Relaxed structures: GaMo on amorphous ZrO2

The learned potential PET-MAD made the oxide and the electrode by melting and quenching. DFT then relaxed the atoms toward forces of 0.1 eV/Å.

A periodic stack of oxide and electrode (Ga35Mo35O84Zr42), relaxed in r2SCAN:
196
Lattice="10.5 0 0 0 10.5 0 0 0 26.5616" pbc="T T T"
Zr 1.774 2.609 0.145
Zr 1.719 8.111 0.064
Zr 9.373 0.242 0.206
O 0.17 9.249 0.259
Zr 7.253 2.936 0.596
Zr 9.482 5.678 0.581
O 2.992 4.122 0.703
O 3.209 1.341 1.034
O 0.702 6.609 1.042
O 3.405 6.605 1.048
O 5.535 9.773 0.993
O 0.494 3.978 1.247
O 0.54 1.353 1.361
O 6.023 7.231 1.353
O 2.81 9.199 1.364
O 8.265 9.438 1.649
O 8.37 4.326 1.699
O 5.612 4.476 1.664
O 5.936 1.902 1.813
O 8.428 1.515 1.863
Zr 2.022 5.346 2.066
O 8.785 6.808 2.172
Zr 4.351 8.089 2.286
Zr 6.792 0.104 2.523
Zr 2.148 0.443 2.532
Zr 6.991 5.926 2.73
Zr 9.946 2.677 2.794
Zr 5.111 3.15 3.249
O 0.526 9.351 3.344
O 3.199 4.336 3.432
Zr 9.165 8.444 3.371
O 2.582 6.954 3.463
O 3.598 1.728 3.638
O 5.191 6.65 3.647
O 5.491 9.287 3.642
O 0.166 4.476 3.694
O 1.061 1.776 3.866
O 3.01 9.732 3.921
O 6.771 4.277 3.999
O 8.074 9.966 4.159
O 6.038 1.396 4.279
O 7.585 7.265 4.326
O 9.086 2.002 4.625
Zr 1.675 8.366 4.814
O 10.465 7.191 4.851
Zr 3.837 5.899 5.024
Zr 4.38 0.255 5.06
Zr 2.551 3.14 5.168
O 4.57 3.816 5.33
Zr 6.018 8.014 5.397
Zr 0.002 5.196 5.506
O 3.816 7.947 5.635
Zr 7.569 0.891 5.715
Zr 0.24 1.224 5.822
O 2.056 5.309 5.754
O 2.914 1.341 6.021
O 0.697 3.178 6.136
Zr 6.76 4.323 6.107
O 1.047 9.815 6.091
O 6.069 9.981 6.088
O 5.602 6.091 6.195
O 8.678 5.008 6.374
O 9.174 0.375 6.806
O 6.834 2.461 6.777
Mo 3.169 0.992 8.074
Mo 1.449 9.943 8.114
Ga 3.535 3.787 8.17
Mo 5.452 5.745 8.415
Ga 8.283 5.703 8.373
Ga 6.8 8.129 8.407
Ga 8.909 9.569 8.422
Mo 3.782 8.823 8.606
Mo 6.188 3.146 8.857
Ga 5.599 0.248 9.106
Ga 1.251 7.578 9.33
Ga 1.566 5.002 9.488
Ga 8.095 1.14 9.722
Ga 1.087 1.636 9.654
Ga 8.524 3.6 9.986
Mo 3.715 6.72 10.099
Mo 0.035 9.722 10.435
Ga 3.835 1.743 10.511
Ga 4.533 4.288 10.552
Mo 6.82 5.725 10.622
Mo 9.753 5.903 10.686
Ga 8.272 8.156 10.681
Mo 5.546 8.221 10.823
Mo 2.754 9.573 10.759
Mo 0.303 3.615 11.32
Ga 6.609 0.029 11.559
Mo 6.332 2.727 11.551
Ga 2.21 5.37 12.011
Ga 0.858 7.645 12.024
Mo 9.2 1.69 12.221
Ga 1.521 1.375 12.288
Mo 8.105 4.138 12.629
Mo 5.289 5.562 12.728
Mo 3.608 7.746 12.692
Ga 9.288 9.534 12.745
Mo 3.621 3.185 12.785
Mo 4.269 0.583 12.981
Mo 7.804 7.128 13.076
Mo 9.939 5.717 13.42
Mo 1.707 9.614 13.486
Ga 5.818 8.91 13.58
Mo 7.218 1.026 13.862
Mo 0.976 3.53 13.862
Mo 5.679 2.894 14.309
Mo 2.159 6.401 14.372
Mo 10.165 0.876 14.457
Mo 7.016 5.319 14.739
Mo 0.042 8.086 14.714
Mo 2.731 1.436 14.826
Mo 8.907 3.284 15.025
Mo 8.033 9.109 14.989
Mo 3.507 8.936 15.134
Ga 4.611 6.38 15.24
Ga 3.094 4.141 15.428
Mo 5.498 0.182 15.621
Ga 0.355 5.315 15.894
Mo 8.669 6.91 16.034
Ga 1.331 10.166 16.245
Ga 8.161 0.915 16.439
Ga 0.734 2.485 16.412
Ga 6.059 8.227 16.537
Ga 4.49 2.441 16.69
Ga 6.899 3.462 16.899
Ga 1.97 7.588 16.957
Ga 9.628 9.271 17.171
Ga 6.466 5.954 17.366
Ga 9.403 4.074 17.71
Ga 3.842 9.813 17.665
Ga 6.181 1 18.119
Ga 10.364 6.858 18.103
O 2.048 0.657 19.764
O 6.484 1.114 19.987
O 10.077 6.565 20.003
O 2.634 7.429 20.092
O 1.417 4.279 20.317
O 9.9 2.411 20.52
O 4.391 4.846 20.485
Zr 2.79 9.354 20.457
O 7.917 4.038 20.626
Zr 1.438 2.175 20.741
O 6.671 6.806 20.675
O 4.879 9.568 20.716
Zr 9.866 4.685 20.828
Zr 7.941 2.023 21.016
Zr 2.718 5.702 21.051
Zr 6.181 4.995 21.19
O 0.887 9.352 21.472
O 3.362 2.286 21.643
Zr 9.972 7.869 21.604
O 8.272 8.956 21.603
Zr 4.943 0.868 21.817
Zr 6.188 8.364 21.761
O 6.204 2.69 22.052
O 1.163 6.64 22.313
O 4.423 7.365 22.426
O 8.994 6.165 22.472
O 3.149 10.069 22.497
O 10.468 3.999 22.67
O 6.399 10.303 22.736
O 8.682 1.244 22.766
O 1.126 1.623 22.788
O 2.679 4.649 22.934
O 6.192 5.177 23.197
Zr 1.195 10.117 23.416
Zr 2.89 2.71 23.604
O 10.047 8.747 23.552
Zr 8.311 9.844 23.594
O 4.663 1.59 23.806
O 7.109 7.936 23.844
O 8.11 3.646 23.882
Zr 1.03 5.439 23.888
Zr 9.783 2.539 24.071
Zr 6.093 3.205 24.104
Zr 7.917 5.901 24.171
Zr 3.808 7.883 24.192
O 10.195 0.529 24.761
O 1.186 3.41 24.893
O 4.253 3.872 24.934
O 2.203 9.088 24.859
O 9.844 5.416 25.131
O 2.328 6.598 25.072
O 4.905 9.404 25.092
O 2.627 1.337 25.216
O 5.115 6.884 25.416
O 7.836 9.906 25.608
O 6.173 1.827 25.762
O 6.654 4.486 25.827
Zr 4.499 0.676 25.935
O 8.971 2.332 26.073
O 8.029 6.845 26.097
Zr 6.564 8.327 26.153
Zr 4.669 5.182 26.455

A periodic stack of oxide and electrode (Ga35Mo35O84Zr42), relaxed in r2SCAN:
196
Lattice="10.5 0 0 0 10.5 0 0 0 25.9923" pbc="T T T"
Zr 6.41 8.21 0.108
Zr 7.541 1.584 0.329
Zr 3.913 10.276 0.406
Zr 3.561 3.072 0.496
O 0.262 5.117 0.613
O 6.675 10.284 0.901
O 7.196 3.566 1.016
O 1.633 2.558 1.069
O 5.755 6.381 1.086
Zr 9.721 6.644 1.221
O 9.56 2.543 1.33
O 4.635 8.593 1.29
O 7.973 8.104 1.536
O 2.094 10.241 1.492
O 4.486 1.493 1.697
O 3.773 4.634 1.807
O 2.032 7.339 1.807
O 10.246 10.266 2.02
Zr 3.956 6.934 2.242
O 7.601 1.387 2.529
Zr 8.22 9.816 2.488
Zr 0.706 1.697 2.641
O 8.633 5.422 2.559
Zr 8.165 3.411 2.859
Zr 1.391 8.784 3.047
O 10.111 7.526 3.154
Zr 5.583 1.037 3.528
O 2.348 2.675 3.685
O 5.999 3.148 3.736
O 3.375 8.471 3.676
O 6.527 9.745 3.703
Zr 3.882 4.14 3.804
O 9.976 2.821 3.882
O 5.019 6.04 3.867
O 1.265 0.298 4.12
O 2.502 5.52 4.241
Zr 8.911 6.339 4.368
O 9.041 9.944 4.472
O 4.007 0.522 4.71
O 8.148 4.302 4.816
O 7.512 7.498 5.163
O 1.265 8.394 5.248
O 6.69 1.169 5.454
Zr 2.469 1.85 5.553
O 4.171 3.109 5.579
Zr 5.539 6.804 5.638
Zr 3.406 9.167 5.598
O 10.284 5.674 5.666
Zr 7.332 9.728 5.691
Zr 6.462 3.265 5.9
Zr 9.948 3.455 5.882
Zr 0.164 10.093 5.864
Zr 1.829 5.89 6.021
O 5.448 8.896 6.1
O 0.277 1.621 6.162
O 1.53 3.846 6.23
O 3.558 7.103 6.193
O 6.058 5.156 6.454
O 2.233 0 6.607
O 8.265 3.057 7.031
O 9.041 9.509 6.984
Ga 5.095 3.072 8.474
Mo 7.743 3.522 8.942
Ga 2.894 4.298 8.938
Ga 8.9 8.885 8.906
Ga 5.323 0.732 9.003
Ga 1.649 6.578 9.133
Ga 9.616 5.139 9.362
Ga 3.841 8.269 9.474
Ga 2.843 0.277 9.602
Ga 7.953 0.77 9.647
Ga 7.648 6.685 9.616
Mo 6.46 9.078 9.995
Ga 5.742 4.816 10.078
Mo 10.126 7.308 10.714
Ga 1.609 8.889 10.65
Ga 1.077 1.687 10.751
Mo 1.076 4.252 10.752
Mo 3.682 2.429 10.867
Mo 9.153 2.838 10.87
Mo 6.33 2.451 11.11
Mo 5.391 7.035 11.14
Ga 9.846 9.965 11.346
Ga 3.551 5.135 11.48
Ga 4.88 0.041 11.588
Mo 7.938 5.058 11.859
Mo 7.694 8.286 11.87
Mo 7.444 0.339 12.402
Ga 1.446 6.16 12.401
Ga 3.597 8.38 12.405
Mo 2.357 0.356 12.677
Mo 2.279 3.13 12.923
Mo 5.619 4.236 12.964
Ga 10.257 4.056 13.172
Ga 9.581 6.806 13.235
Mo 10.446 1.23 13.31
Ga 8.011 2.752 13.264
Mo 1.177 8.583 13.354
Ga 6.216 6.84 13.556
Mo 4.917 1.664 13.662
Ga 9.146 9.435 13.897
Mo 3.542 6.342 14.066
Ga 5.829 9.646 14.256
Mo 8.216 5.162 14.658
Ga 3.375 9.998 14.942
Ga 3.821 3.864 14.997
Mo 7.711 0.809 15.055
Mo 1.276 5.328 15.067
Mo 2.193 1.906 15.343
Mo 0.705 10.331 15.253
Mo 6.516 3.031 15.396
Mo 7.502 8.033 15.543
Mo 9.561 2.841 15.56
Mo 9.923 7.575 15.692
Mo 5.743 5.532 15.78
Ga 2.052 7.86 15.84
Mo 4.819 7.88 16.092
Mo 4.923 1.235 16.376
Ga 9.883 5.203 16.823
Ga 3.286 5.756 16.904
Ga 9.263 9.765 16.992
Ga 6.678 9.973 17.189
Mo 1.73 3.709 17.335
Ga 0.351 1.367 17.375
Ga 7.432 4.373 17.433
Mo 8.219 1.831 17.48
Mo 4.625 3.513 17.608
Ga 3.926 9.576 17.801
Mo 7.673 7.066 17.893
Ga 2.849 1.399 18.065
Mo 5.54 6.14 18.402
O 1.452 7.028 18.975
O 9.134 6.307 19.421
O 1.192 3.501 19.478
Zr 0.423 5.445 19.528
O 7.667 8.466 19.549
O 8.219 1.885 19.666
O 5.022 3.155 19.71
O 3.545 9.202 19.657
Zr 6.943 3.542 20.074
Zr 7.749 10.373 20.137
O 9.939 10.488 20.08
O 2.758 1.521 20.152
Zr 10.284 2.144 20.236
O 4.658 6.332 20.232
Zr 2.901 7.325 20.208
Zr 3.156 3.536 20.534
O 9.482 3.925 20.889
O 5.92 0.034 21.048
Zr 8.111 7.019 21.017
Zr 3.891 0.072 21.125
O 2.001 5.442 21.055
O 7.021 5.246 21.169
O 1.721 8.284 21.564
Zr 0.228 9.73 21.732
O 9.571 8.114 21.889
O 7.242 2.699 22.045
O 6.507 7.743 22.092
O 10.294 1.441 22.191
O 1.993 3.176 22.232
O 8.148 10.306 22.204
O 4.516 4.173 22.264
O 2.108 0 22.493
O 4.267 9.025 22.451
O 4.241 1.539 22.619
Zr 5.484 6.021 22.683
Zr 8.693 4.136 22.844
O 8.769 6.108 22.858
Zr 6.241 9.535 23.128
Zr 1.899 5.086 23.221
O 3.488 6.513 23.164
Zr 5.673 2.744 23.39
Zr 2.586 8.35 23.455
Zr 2.279 1.712 23.581
O 6.789 4.583 23.702
Zr 9.004 0.853 23.757
O 0.041 4.34 23.755
O 1.02 6.922 23.784
O 10.329 9.615 23.813
Zr 9.464 7.609 24.058
O 6.826 1.103 24.276
O 7.686 8.712 24.398
O 8.767 2.789 24.629
O 5.768 6.717 24.582
O 0.655 1.388 24.804
O 2.325 3.767 24.829
O 5.143 9.444 24.875
O 2.368 9.431 25.132
O 3.545 1.412 25.181
O 5.188 3.54 25.287
O 8.372 6.257 25.614
Zr 0.175 3.388 25.693
O 9.022 0.337 25.775
Zr 6.599 5.127 25.768
O 10.306 8.167 25.961
Zr 0.523 10.055 25.98

A periodic stack of oxide and electrode (Ga35Mo35O84Zr42), relaxed in r2SCAN:
196
Lattice="10.5 0 0 0 10.5 0 0 0 26.524" pbc="T T T"
O 3.527 3.288 0.015
O 8.49 4.623 0.134
Zr 6.266 6.404 0.12
Zr 7.815 9.648 0.052
Zr 3.405 8.65 0.21
O 4.179 10.472 0.159
Zr 1.291 5.779 0.25
Zr 7.474 2.791 0.394
O 0.274 1.003 0.521
Zr 1.645 2.498 0.849
O 5.597 1.924 0.916
O 4.48 6.899 0.862
O 8.108 0.947 1.002
O 6.163 4.533 1.191
O 1.967 7.502 1.273
O 6.319 9.272 1.37
O 7.732 6.895 1.507
O 10.357 6.239 1.698
Zr 4.466 3.708 1.841
O 1.898 4.392 1.752
O 9.123 9.243 1.827
O 3.088 1.573 2.072
Zr 4.931 0.384 2.282
Zr 9.649 0.808 2.319
O 8.491 3.105 2.347
Zr 8.665 5.214 2.265
O 3.765 9.132 2.352
Zr 0.397 8.036 2.677
O 0.648 2.189 2.752
Zr 7.371 8.464 2.963
Zr 3.884 7.185 3.087
O 0.785 10.014 3.129
O 3.793 5.118 3.19
O 5.172 2.525 3.288
O 5.926 7.084 3.316
O 6.511 10.411 3.529
Zr 2.026 1.076 3.863
O 10.104 4.574 3.855
Zr 1.619 4.728 3.886
O 1.807 6.985 3.899
O 9.29 7.605 3.89
O 7.502 4.965 4.069
O 8.856 1.077 4.175
O 3.877 0.477 4.505
Zr 8.606 3.153 4.528
O 2.481 3.005 4.63
O 4.201 7.244 5.117
O 7.219 8.562 5.058
Zr 4.954 2.938 5.244
Zr 6.279 6.29 5.24
Zr 7.211 0.171 5.396
O 6.886 2.278 5.481
O 1.497 0.636 5.847
O 5.255 4.738 5.857
O 2.039 5.149 5.878
Zr 9.071 7.911 5.951
O 9.797 2.707 6.101
Zr 2.411 7.171 6.199
O 0.467 7.647 6.307
O 7.853 6.479 6.487
O 8.941 10.013 6.455
Zr 3.552 0.158 6.583
O 5.633 10.429 6.639
O 3.856 2.246 6.768
Ga 2.237 3.443 6.777
Zr 10.32 1.019 6.889
O 2.91 8.898 7.029
Ga 5.83 10.209 8.596
Ga 3.79 6.507 8.956
Ga 2.398 4.111 9.108
Ga 1.177 1.516 9.335
Ga 9.266 2.893 9.299
Ga 5.916 7.92 9.513
Ga 7.253 1.4 9.61
Ga 6.296 5.501 9.64
Ga 1.006 6.588 9.612
Ga 3.672 0.535 9.697
Ga 4.813 3.523 9.873
Ga 9.478 0.085 9.956
Ga 2.556 8.478 10.494
Ga 9.018 5.983 10.598
Mo 0.435 4.239 10.856
Mo 7.309 3.592 11.17
Mo 2.788 2.463 11.268
Ga 2.781 5.366 11.453
Mo 5.519 1.621 11.643
Ga 8.894 8.651 11.565
Ga 0.808 9.912 11.616
Mo 4.533 7.225 11.745
Mo 10.389 1.983 11.819
Ga 6.286 9.41 11.76
Mo 6.961 6.71 12.018
Mo 3.791 10.22 12.312
Mo 8.053 1.031 12.533
Mo 4.946 4.463 12.568
Mo 9.062 4.144 12.817
Ga 0.712 6.197 12.815
Mo 1.858 3.725 13.32
Ga 1.738 0.957 13.417
Mo 2.132 8.589 13.56
Mo 4.036 2.128 13.778
Ga 5.908 0.29 14.034
Ga 8.849 6.412 14.011
Mo 9.859 10.1 14.001
Mo 6.652 3.008 14.108
Ga 4.807 8.259 14.066
Mo 7.793 8.766 14.064
Mo 6.176 5.881 14.317
Mo 3.035 6.251 14.328
Ga 10.079 2.368 14.398
Mo 0.494 4.86 15.192
Mo 0.429 7.519 15.17
Mo 3.55 10.383 15.218
Mo 3.999 4.187 15.325
Mo 7.971 0.894 15.444
Mo 8.529 4.31 15.756
Mo 2.135 2.215 15.922
Ga 1.113 10.017 16.017
Mo 6.14 9.034 16.145
Mo 7.572 6.805 16.309
Mo 2.933 8.084 16.317
Mo 5.245 1.783 16.38
Mo 9.126 8.993 16.729
Mo 10.021 1.482 16.776
Ga 6.16 4.354 16.789
Ga 4.896 6.549 16.797
Mo 2.068 5.752 17.155
Ga 9.883 6.179 17.364
Mo 3.402 3.338 17.643
Ga 0.31 3.696 17.582
Ga 7.789 2.611 17.654
Ga 4.481 10.033 17.837
Mo 7.385 10.444 17.782
Ga 2.273 0.796 18.18
Ga 1.002 8.036 18.173
Ga 10.328 10.327 18.666
O 2.502 4.869 19.142
Zr 5.747 1.723 19.607
O 7.333 3.106 19.636
O 7.392 0.481 19.789
O 4.73 6.752 20.029
Zr 0.698 5.606 20.201
O 0.895 7.717 20.229
O 4.41 3.042 20.542
O 7.186 8.447 20.561
O 10.36 10.474 20.607
O 10.451 3.513 20.718
Zr 3.889 5.079 20.658
Zr 5.07 8.602 20.682
O 9.153 5.714 20.777
O 4.932 0.249 20.89
Zr 8.381 3.727 21.189
Zr 8.391 10.095 21.254
O 2.244 0.522 21.49
O 6.725 5.107 21.649
O 2.123 5.698 21.608
Zr 1.288 9.168 21.647
Zr 0.573 1.864 21.849
Zr 7.765 6.867 21.769
O 3.277 8.452 21.824
O 8.871 1.703 21.998
Zr 3.954 1.574 22.202
O 9.314 8.399 22.197
O 6.128 2.302 22.433
O 2.295 2.851 22.351
O 5.814 7.894 22.569
O 4.299 5.4 22.7
O 7.304 10.216 22.941
O 0.394 0.183 23.224
O 8.021 3.768 23.328
Zr 3.156 6.957 23.342
O 1.233 7.833 23.286
O 0.242 3.432 23.544
Zr 5.859 4.241 23.452
O 8.629 6.284 23.591
O 4.451 0.365 23.837
Zr 7.577 1.643 23.753
O 4.121 3.009 23.925
Zr 9.885 7.767 24.114
Zr 5.759 9.229 24.089
Zr 2.162 3.627 24.31
Zr 9.387 4.396 24.772
O 4.099 8.096 24.796
O 6.082 5.498 24.936
O 2.434 5.641 24.869
O 6.307 2.812 25.103
Zr 0.691 0.19 25.219
O 6.682 0.3 25.297
O 2.153 1.688 25.274
O 8.829 2.342 25.31
O 9.457 9.376 25.305
O 10.363 6.278 25.422
O 6.869 8.135 25.47
Zr 4.582 1.666 25.566
O 1.733 9.179 25.736
O 0.751 3.88 26.02

A periodic stack of oxide and electrode (Ga35Mo35O84Zr42), relaxed in r2SCAN:
196
Lattice="10.5 0 0 0 10.5 0 0 0 27.0224" pbc="T T T"
O 4.181 2.535 0.075
Zr 3.317 7.342 0.407
Zr 8.331 9.099 0.417
O 2.16 0.566 0.509
Zr 6.485 5.692 0.492
Zr 9.39 4.122 0.556
O 4.453 9.096 0.635
O 0.65 2.814 0.74
O 8.14 2.276 0.795
O 1.595 8.261 0.999
O 10.067 0.007 1.177
Zr 6.069 2.3 1.241
O 0.243 5.335 1.202
O 6.888 7.803 1.222
O 4.689 6.208 1.348
O 9.438 7.909 1.604
O 2.674 4.129 1.667
O 5.809 4.164 1.923
O 8.018 5.376 1.934
O 7.484 10.225 1.914
O 4.818 0.924 2.065
Zr 1.527 9.957 2.195
Zr 0.677 6.852 2.426
Zr 5.564 9.413 2.39
Zr 8.984 1.257 2.581
O 9.453 3.306 2.721
O 2.866 6.925 2.743
Zr 1.127 3.291 2.875
Zr 3.881 5.029 3.022
Zr 8.03 7.312 3.101
O 0.685 1.175 3.183
O 7.039 2.118 3.215
O 3.46 9.642 3.247
Zr 7.342 4.175 3.555
O 3.17 2.938 3.742
O 1.329 5.143 3.652
O 5.987 7.9 3.652
O 1.038 8.713 3.662
O 9.854 6.754 3.924
Zr 3.96 1.133 4.232
O 5.42 4.472 4.306
O 5.85 10.45 4.352
O 8.979 0.992 4.606
O 7.595 5.878 4.616
O 8.32 8.673 4.567
Zr 2.922 7.895 4.651
O 3.402 5.713 5.021
O 0.646 3.119 5.067
O 2.391 0.611 5.286
Zr 0.476 1.091 5.438
Zr 7.062 1.423 5.397
O 7.727 3.453 5.505
O 5.083 2.164 5.623
Zr 6.366 8.696 5.595
Zr 1.233 5.055 5.689
O 1.382 7.199 5.782
Zr 9.858 7.853 5.76
O 4.396 8.436 5.843
Zr 4.542 4.178 6.124
O 10.495 9.711 6.289
O 9.881 5.651 6.434
Zr 7.891 5.212 6.609
O 7.114 10.297 6.616
O 7.701 7.437 6.746
O 2.605 4.133 6.899
O 5.809 5.394 7.032
Ga 8.161 0.467 8.222
Ga 0.135 2.152 8.324
Ga 6.798 2.546 8.341
Mo 0.109 9.944 8.329
Ga 7.215 7.708 8.589
Ga 2.384 3.837 8.784
Ga 10.196 7.43 8.908
Mo 6.123 4.968 9.12
Ga 4.492 2.379 9.201
Ga 2.687 0.363 9.269
Ga 1.803 6.15 9.92
Ga 3.738 7.576 9.861
Ga 8.378 3.629 9.959
Ga 6.382 0.236 10.096
Ga 8.291 6.105 10.208
Mo 8.822 9.353 10.225
Mo 1.359 8.875 10.421
Ga 0.298 0.886 10.523
Mo 0.479 3.715 10.482
Mo 4.17 4.912 10.531
Mo 6.034 8.003 10.818
Mo 2.786 2.445 11.237
Mo 6.152 2.783 11.285
Mo 4.253 9.532 11.541
Mo 10.408 6.779 11.567
Mo 8.479 1.556 11.706
Mo 6.374 5.468 12.171
Ga 8.168 7.801 12.395
Ga 2.055 0.198 12.487
Mo 1.576 4.95 12.453
Mo 9.977 9.728 12.541
Mo 6.967 10.22 12.569
Mo 9.038 4.214 12.671
Mo 4.116 6.811 12.732
Mo 0.33 2.151 12.843
Mo 1.965 8.106 12.932
Ga 4.719 1.322 12.983
Mo 4.078 3.877 12.956
Mo 6.808 3.036 13.847
Mo 6.032 8.037 13.916
Mo 10.44 7.079 14.116
Mo 2.415 2.296 14.239
Mo 3.897 9.655 14.24
Mo 8.844 1.375 14.297
Mo 8.062 5.934 14.296
Mo 0.148 4.296 14.657
Mo 5.368 5.218 14.731
Mo 0.557 10.178 14.684
Ga 2.545 5.714 14.766
Mo 8.434 8.894 14.861
Ga 6.333 0.317 14.961
Mo 4.618 2.485 15.637
Mo 8.425 3.778 15.793
Ga 2.088 8.328 15.751
Ga 4.303 7.396 15.865
Ga 0.24 1.984 16.034
Ga 2.593 0.603 16.426
Mo 6.769 6.468 16.384
Ga 2.51 3.673 16.698
Ga 9.413 6.186 16.722
Ga 8.964 0.071 16.808
Ga 10.394 8.406 16.877
Ga 6.439 8.906 16.913
Ga 6.863 2.011 16.968
Ga 4.92 0.266 17.222
Ga 5.619 4.295 17.183
Ga 0.181 4.186 17.543
Ga 0.769 10.451 18.165
Ga 9.062 2.188 18.364
Ga 7.285 6.026 18.689
O 0.549 0.447 20.143
O 3.752 9.457 20.349
O 0.307 4.59 20.401
O 7.399 5.388 20.473
O 2.79 2.474 20.615
O 1.4 7.742 20.612
Zr 2.492 0.516 20.757
O 3.646 5.691 20.829
O 5.457 7.603 20.946
Zr 2.161 4.258 20.966
O 7.241 0.349 21.09
Zr 9.287 1.078 21.147
O 7.989 2.784 21.325
Zr 9.09 4.524 21.355
Zr 3.225 7.714 21.363
Zr 5.665 9.626 21.426
Zr 5.682 5.729 21.591
O 4.779 0.877 21.919
O 9.475 6.449 22.117
Zr 0.126 8.057 22.099
O 10.453 2.387 22.243
O 9.479 9.736 22.19
Zr 6.404 1.996 22.375
O 5.544 3.89 22.387
O 1.878 10.023 22.362
O 1.884 4.424 22.926
O 4.263 8.764 22.949
O 6.767 8.993 23.116
O 1.879 7.498 23.154
O 8.952 4.285 23.429
O 4.391 6.176 23.361
O 6.85 6.14 23.526
O 7.956 1.093 23.653
Zr 0.302 3.396 23.952
Zr 8.452 9.604 24.074
O 9.756 8 24.163
Zr 2.527 9.445 24.174
O 6.066 2.511 24.347
Zr 5.587 7.742 24.327
Zr 8.977 6.133 24.394
Zr 5.511 4.473 24.528
Zr 2.477 5.934 24.457
O 0.421 5.366 24.754
O 3.9 0.095 24.965
O 3.624 4.221 24.978
O 0.93 10.198 25.129
O 1.53 2.458 25.316
O 3.384 7.815 25.325
O 7.388 8.438 25.541
Zr 7.583 1.935 25.584
O 9.519 2.786 25.673
O 5.533 6.249 25.806
O 8.836 0.125 25.929
O 8.485 5.616 26.302
Zr 0.318 1.043 26.438
O 6.583 3.815 26.406
O 2.428 5.725 26.52
O 6.191 0.885 26.671
Zr 4.102 0.493 26.834
Zr 2.545 3.615 26.76
